Relaxed structures: Im-3m Cr(100) on Im-3m Ta(100)

5 cells of Cr(100) on 4 of Ta(100), with [02-1] along [001]; the film is strained by −0.1% and −0.1% in the plane and +0.2% along its normal. The learned potential PET-MAD placed the film on the substrate, for up to three pairs of terminations. DFT then relaxed up to 6 Å on each side of the interface, with the rest of the substrate held and the rest of the film rigid, and the same atoms of each slab alone.

The interface (Cr40Ta28), relaxed in r2SCAN+rVV10:
68
Lattice="6.588 0 0 0 6.588 0 0 0 35.84" pbc="T T F"
Ta 3.288 3.293 6.957
Ta 6.582 3.293 6.957
Ta 3.288 6.587 6.957
Ta 6.582 6.587 6.957
Ta 1.643 1.644 8.396
Ta 4.937 1.644 8.396
Ta 1.643 4.938 8.396
Ta 4.937 4.938 8.396
Ta 3.292 3.292 10.063
Ta 6.586 3.292 10.063
Ta 3.292 6.586 10.063
Ta 6.586 6.586 10.063
Ta 1.647 1.647 11.741
Ta 4.941 1.647 11.741
Ta 1.647 4.941 11.741
Ta 4.941 4.941 11.741
Ta 3.289 0.031 13.372
Ta 0.006 3.265 13.373
Ta 3.325 3.301 13.373
Ta 6.559 6.584 13.372
Ta 1.648 1.649 14.964
Ta 1.649 4.943 15.042
Ta 4.944 4.943 14.964
Ta 4.943 1.649 15.1
Ta 2.908 0.196 16.747
Ta 0.393 3.105 16.748
Ta 3.49 3.687 16.748
Ta 6.399 6.202 16.747
Cr 1.651 4.945 18.361
Cr 0.384 1.055 18.584
Cr 2.921 2.248 18.585
Cr 5.543 3.678 18.585
Cr 4.349 6.214 18.584
Cr 2.333 0.313 19.951
Cr 4.947 1.652 20.008
Cr 0.971 2.991 19.951
Cr 3.607 4.265 19.951
Cr 6.285 5.627 19.951
Cr 1.652 4.946 21.43
Cr 0.34 0.998 21.469
Cr 2.965 2.306 21.469
Cr 5.601 3.634 21.469
Cr 4.292 6.258 21.469
Cr 2.311 0.332 22.928
Cr 4.947 1.652 22.942
Cr 0.994 2.973 22.928
Cr 3.626 4.288 22.928
Cr 6.267 5.605 22.928
Cr 0.335 0.994 24.411
Cr 2.97 2.311 24.411
Cr 5.605 3.629 24.411
Cr 1.653 4.946 24.411
Cr 4.288 6.264 24.411
Cr 2.311 0.335 25.889
Cr 4.947 1.652 25.889
Cr 0.994 2.97 25.889
Cr 3.629 4.287 25.889
Cr 6.264 5.605 25.889
Cr 0.335 0.994 27.366
Cr 2.97 2.311 27.366
Cr 5.605 3.629 27.366
Cr 1.653 4.946 27.366
Cr 4.288 6.264 27.366
Cr 2.311 0.335 28.844
Cr 4.947 1.652 28.844
Cr 0.994 2.97 28.844
Cr 3.629 4.287 28.844
Cr 6.264 5.605 28.844

The strained slab of Im-3m Cr(100) alone (Cr40), relaxed in r2SCAN+rVV10:
40
Lattice="6.588 0 0 0 6.588 0 0 0 24" pbc="T T F"
Cr 0.336 0.994 6.827
Cr 2.971 2.312 6.827
Cr 5.606 3.63 6.827
Cr 1.654 4.947 6.827
Cr 4.289 6.265 6.827
Cr 2.312 0.336 8.293
Cr 4.948 1.653 8.293
Cr 0.995 2.971 8.293
Cr 3.63 4.288 8.293
Cr 6.265 5.606 8.293
Cr 0.336 0.994 9.785
Cr 2.971 2.312 9.785
Cr 5.606 3.63 9.785
Cr 1.654 4.947 9.785
Cr 4.289 6.265 9.785
Cr 2.312 0.336 11.263
Cr 4.947 1.653 11.263
Cr 0.995 2.971 11.263
Cr 3.63 4.288 11.263
Cr 6.265 5.606 11.263
Cr 0.336 0.994 12.739
Cr 2.971 2.312 12.739
Cr 5.606 3.63 12.739
Cr 1.654 4.947 12.739
Cr 4.289 6.265 12.739
Cr 2.312 0.336 14.217
Cr 4.948 1.653 14.217
Cr 0.995 2.971 14.217
Cr 3.63 4.288 14.217
Cr 6.265 5.606 14.217
Cr 0.336 0.994 15.695
Cr 2.971 2.312 15.695
Cr 5.606 3.63 15.695
Cr 1.654 4.947 15.695
Cr 4.289 6.265 15.695
Cr 2.312 0.336 17.172
Cr 4.948 1.653 17.172
Cr 0.995 2.971 17.172
Cr 3.63 4.288 17.172
Cr 6.265 5.606 17.172
